Relaxed point defects in B2TeF6 (C2)

Each is one defect in a periodic cell, named by the atoms that it adds and removes. Nearby atoms may have rearranged, and its site needn't be the most stable one. Unless it was free, the lattice is the bulk crystal's, which may come from another functional.

One interstitial H atom (B24F72HTe12, charge +1), loosely relaxed in HSE06:
109
Lattice="0.842 -8.5474 -5.5402 -0.842 -8.5474 5.5402 -16.7651 -2.1369 -5.5396" pbc="T T T"
F -13.088 -10.089 -9.968
F -10.973 -10.143 -9.137
F -12.373 -12.249 -7.816
F -12.346 -7.93 -7.837
F -8.231 -10.173 -7.619
Te -15.453 -14.292 -7.254
Te -15.476 -9.929 -7.326
Te -15.4 -5.68 -7.239
B -11.432 -12.818 -7.082
B -11.455 -8.558 -7.084
F -10.249 -12.278 -6.99
F -10.248 -8.083 -6.962
B -7.253 -10.733 -6.935
F -6.063 -10.189 -6.935
F -11.711 -13.944 -6.452
F -11.816 -9.672 -6.479
F -11.716 -5.39 -6.453
F -7.475 -11.84 -6.258
F -7.515 -7.544 -6.245
F -3.296 -9.721 -6.079
Te -16.731 -12.553 -5.556
Te -16.755 -8.168 -5.576
Te -16.753 -4.001 -5.549
F -12.449 -16.095 -4.964
F -12.513 -11.826 -4.97
F -12.487 -7.539 -4.969
F -12.553 -3.264 -4.977
F -8.47 -13.966 -4.805
F -8.385 -9.7 -4.789
F -8.493 -5.417 -4.807
H -15.654 -16.64 -4.715
F -4.095 -11.863 -4.585
F -4.231 -7.616 -4.617
F -13.936 -10.167 -4.353
B -12.706 -14.998 -4.283
F -13.931 -14.514 -4.307
B -12.741 -10.712 -4.305
B -12.719 -6.438 -4.284
F -13.92 -5.906 -4.308
B -12.757 -2.135 -4.333
F -9.834 -12.265 -4.16
F -9.841 -3.705 -4.159
F -9.828 -16.642 -4.118
F -5.697 -14.495 -4.133
B -8.662 -12.848 -4.138
F -5.638 -10.254 -4.103
B -8.637 -8.6 -4.111
F -9.838 -8.079 -4.123
F -5.71 -5.95 -4.126
B -8.674 -4.297 -4.14
B -4.438 -10.744 -3.977
B -4.528 -6.485 -4.005
Te -0.517 -7.893 -3.78
F -11.768 -14.393 -3.596
F -11.788 -10.144 -3.602
F -11.761 -5.866 -3.591
F -7.666 -16.571 -3.412
F -7.676 -12.319 -3.441
F -7.676 -8.024 -3.416
F -7.682 -3.775 -3.447
F -3.602 -5.904 -3.259
F -3.599 -14.425 -3.249
F -3.537 -10.128 -3.228
F -13.189 -12.233 -2.279
F -13.172 -7.954 -2.276
F -9.11 -14.441 -2.087
F -9.078 -10.176 -2.072
F -9.103 -5.895 -2.077
F -4.962 -16.656 -1.938
F -4.98 -12.305 -1.897
F -4.996 -8.086 -1.923
F -4.977 -3.779 -1.934
Te -16.312 -10.03 -1.817
B -12.26 -12.817 -1.541
B -12.257 -8.565 -1.542
B -8.129 -15.002 -1.408
F -6.931 -14.474 -1.43
F -11.071 -12.291 -1.442
B -8.098 -10.736 -1.39
F -6.91 -10.19 -1.389
F -11.057 -8.072 -1.435
B -8.116 -6.449 -1.403
F -6.922 -5.911 -1.429
B -3.982 -17.157 -1.225
F -2.82 -16.532 -1.182
B -4.042 -12.927 -1.223
F -2.816 -12.448 -1.198
B -4.022 -8.624 -1.226
F -2.839 -8.049 -1.198
B -4.023 -4.361 -1.243
F -2.819 -3.837 -1.226
F -12.588 -9.683 -0.923
F -8.316 -11.847 -0.717
F -8.33 -7.541 -0.7
F -4.304 -14.038 -0.565
F -4.263 -5.462 -0.561
F -4.213 -9.735 -0.544
Te -0.202 -14.717 -0.173
F -9.205 -9.703 0.755
F -5.035 -7.594 0.924
F -4.837 -11.874 0.983
B -9.465 -8.606 1.433
F -6.384 -10.262 1.452
B -5.351 -6.467 1.532
B -5.182 -10.747 1.578
Te -1.212 -12.155 1.735
Te -1.298 -7.801 1.671
Te -1.286 -3.584 1.719
F -4.281 -10.122 2.32

One interstitial H atom (B24F72HTe12, charge -1), loosely relaxed in HSE06:
109
Lattice="0.842 -8.5474 -5.5402 -0.842 -8.5474 5.5402 -16.7651 -2.1369 -5.5396" pbc="T T T"
F -13.073 -10.12 -9.914
F -10.93 -10.148 -9.158
F -12.328 -7.955 -7.851
F -12.319 -12.223 -7.849
F -8.196 -10.161 -7.545
Te -15.467 -14.106 -7.37
Te -15.457 -5.602 -7.382
Te -15.433 -9.857 -7.312
B -11.409 -12.804 -7.094
B -11.424 -8.54 -7.092
F -10.219 -12.281 -6.974
F -10.236 -8.017 -6.958
B -7.223 -10.669 -6.801
F -6.072 -10.068 -6.736
F -11.708 -13.929 -6.474
F -11.726 -9.669 -6.48
F -11.88 -5.386 -6.523
F -7.445 -11.798 -6.157
F -3.158 -9.618 -6.226
F -7.54 -7.511 -6.183
Te -16.685 -16.662 -5.6
Te -16.748 -8.099 -5.614
Te -16.719 -3.835 -5.624
F -12.49 -16.069 -4.997
F -12.527 -11.797 -5.007
F -12.499 -7.535 -4.996
F -12.517 -3.251 -5.005
F -8.475 -13.958 -4.767
F -8.417 -9.679 -4.762
F -4.167 -7.529 -4.715
F -8.466 -5.399 -4.747
F -3.886 -11.827 -4.568
F -13.91 -14.389 -4.412
F -13.917 -10.099 -4.405
F -13.916 -5.864 -4.381
B -12.734 -14.953 -4.34
B -12.748 -10.679 -4.344
B -12.734 -6.419 -4.336
B -12.74 -2.141 -4.329
F -9.858 -12.264 -4.164
F -9.85 -16.609 -4.1
B -8.689 -12.854 -4.083
B -8.639 -8.57 -4.086
F -9.821 -8.003 -4.144
B -4.498 -6.448 -4.061
B -8.671 -4.283 -4.079
F -9.854 -3.719 -4.117
F -5.753 -6.063 -4.003
F -5.746 -14.556 -3.92
F -5.696 -10.619 -3.851
Te -0.385 -7.709 -3.88
F -11.784 -14.4 -3.612
B -4.451 -11.055 -3.612
F -11.785 -10.142 -3.624
F -11.77 -5.858 -3.633
F -7.689 -8.041 -3.351
F -3.578 -5.745 -3.424
F -7.707 -3.744 -3.369
F -7.708 -16.574 -3.337
F -7.756 -12.347 -3.313
F -3.617 -10.15 -3.035
F -3.665 -14.174 -2.842
F -5.024 -16.069 -2.369
F -4.715 -12.155 -2.378
F -13.284 -12.198 -2.347
F -13.161 -7.934 -2.304
F -9.168 -14.455 -2.053
F -9.249 -10.107 -2.125
F -4.996 -7.988 -1.977
F -9.071 -5.883 -2.022
B -3.796 -13.157 -1.803
Te -16.264 -9.837 -1.825
F -5.041 -3.762 -1.835
B -12.396 -12.807 -1.588
F -2.586 -12.59 -1.6
B -12.259 -8.52 -1.542
F -11.199 -12.308 -1.449
B -8.324 -10.682 -1.373
F -11.072 -7.993 -1.403
B -8.185 -14.937 -1.307
F -7.143 -10.143 -1.271
B -4.07 -8.619 -1.282
F -2.839 -8.16 -1.274
B -8.1 -6.416 -1.296
F -6.93 -5.851 -1.255
F -7.051 -14.306 -1.238
B -4.002 -4.281 -1.209
F -2.842 -3.661 -1.246
F -2.681 -16.357 -0.994
F -12.56 -9.652 -0.936
F -4.382 -13.679 -0.706
F -8.631 -11.792 -0.735
F -8.343 -7.528 -0.631
F -4.099 -5.44 -0.608
F -4.402 -9.636 -0.516
Te -0.003 -10.265 -0.081
F -6.224 -12.009 0.589
F -9.242 -9.685 0.799
F -4.809 -7.378 1.154
B -5.642 -11.077 1.305
B -9.491 -8.586 1.483
Te -1.262 -12.028 1.61
F -4.381 -11.215 1.638
Te -1.276 -3.401 1.617
F -6.329 -10.026 1.69
Te -1.274 -7.672 1.65
B -5.585 -6.777 2.077
H -3.779 -9.294 2.975
B -4.068 -8.916 4.055

One interstitial H atom (B24F72HTe12, atomic moments summing to 0.6 μB), loosely relaxed in HSE06:
109
Lattice="0.842 -8.5474 -5.5402 -0.842 -8.5474 5.5402 -16.7651 -2.1369 -5.5396" pbc="T T T"
F -10.961 -10.134 -9.131
F -12.351 -12.263 -7.825
F -12.413 -7.987 -7.827
F -8.223 -10.122 -7.547
Te -15.664 -5.989 -7.529
Te -15.498 -14.58 -7.43
Te -15.4 -10.37 -7.349
B -11.413 -12.817 -7.077
B -11.472 -8.542 -7.082
F -10.234 -12.275 -6.979
F -10.295 -7.995 -6.984
B -7.248 -10.642 -6.814
F -6.088 -10.055 -6.761
F -11.95 -5.401 -6.51
F -11.701 -13.933 -6.433
F -11.751 -9.666 -6.449
F -7.476 -11.768 -6.169
F -3.183 -9.538 -6.17
F -7.558 -7.495 -6.187
Te -16.606 -16.371 -5.628
Te -16.696 -12.106 -5.648
F -12.513 -16.046 -4.969
F -12.553 -11.774 -4.978
F -12.556 -7.523 -4.979
F -12.552 -3.232 -4.991
F -8.392 -13.925 -4.735
F -8.404 -9.659 -4.747
F -4.193 -7.479 -4.749
F -8.451 -5.381 -4.737
F -3.703 -11.777 -4.523
F -13.915 -18.601 -4.429
F -13.906 -14.331 -4.438
F -13.921 -10.05 -4.408
F -13.929 -5.796 -4.433
B -12.738 -14.918 -4.329
B -12.755 -10.649 -4.324
B -12.761 -6.387 -4.346
B -12.75 -2.105 -4.339
F -9.842 -12.275 -4.163
F -9.829 -7.987 -4.166
F -9.847 -16.585 -4.11
B -8.648 -12.816 -4.075
B -8.643 -8.545 -4.086
B -4.527 -6.421 -4.059
B -8.673 -4.261 -4.08
F -9.866 -3.716 -4.125
F -5.603 -14.548 -3.958
F -5.772 -6.022 -3.991
F -5.542 -10.551 -3.902
Te -0.385 -8.194 -3.867
F -11.81 -14.383 -3.567
B -4.32 -10.994 -3.603
F -11.806 -10.13 -3.579
F -11.807 -5.854 -3.615
F -3.593 -5.751 -3.399
F -7.719 -3.699 -3.374
F -7.704 -16.525 -3.344
F -7.732 -12.259 -3.318
F -7.708 -8.005 -3.34
F -3.491 -10.095 -2.996
F -3.543 -14.086 -2.76
F -4.925 -16.034 -2.357
F -4.645 -12.078 -2.371
F -13.39 -12.23 -2.325
F -13.229 -7.973 -2.274
F -9.268 -10.087 -2.113
F -9.15 -14.414 -2.045
F -4.981 -7.974 -2.027
F -9.086 -5.845 -2.02
B -3.732 -13.061 -1.767
Te -16.385 -10.307 -1.846
F -5.046 -3.706 -1.827
B -12.47 -12.825 -1.584
F -2.529 -12.455 -1.526
F -11.279 -12.316 -1.473
B -12.289 -8.529 -1.532
B -8.341 -10.671 -1.371
F -11.112 -7.981 -1.429
B -8.176 -14.926 -1.309
F -7.02 -14.33 -1.25
F -7.154 -10.14 -1.274
B -4.057 -8.563 -1.301
F -2.837 -8.058 -1.266
B -8.123 -6.396 -1.299
F -6.942 -5.851 -1.256
F -2.84 -3.615 -1.254
B -4.011 -4.23 -1.209
F -2.639 -16.329 -0.971
F -12.569 -9.654 -0.9
F -4.315 -13.567 -0.659
F -8.652 -11.782 -0.737
F -8.382 -7.508 -0.638
F -4.092 -5.391 -0.609
F -4.363 -9.568 -0.511
Te 0.018 -5.666 -0.153
Te -0.014 -1.439 -0.068
F -6.202 -11.975 0.622
F -9.227 -9.66 0.813
F -4.608 -7.332 1.225
B -5.607 -11.035 1.312
Te -1.431 -12.58 1.447
B -9.483 -8.554 1.482
Te -1.277 -8.208 1.543
F -4.337 -11.181 1.634
Te -1.313 -3.964 1.559
F -6.27 -9.966 1.685
B -5.479 -6.769 2.078
H -3.849 -9.253 3.004
B -4.11 -8.855 4.082
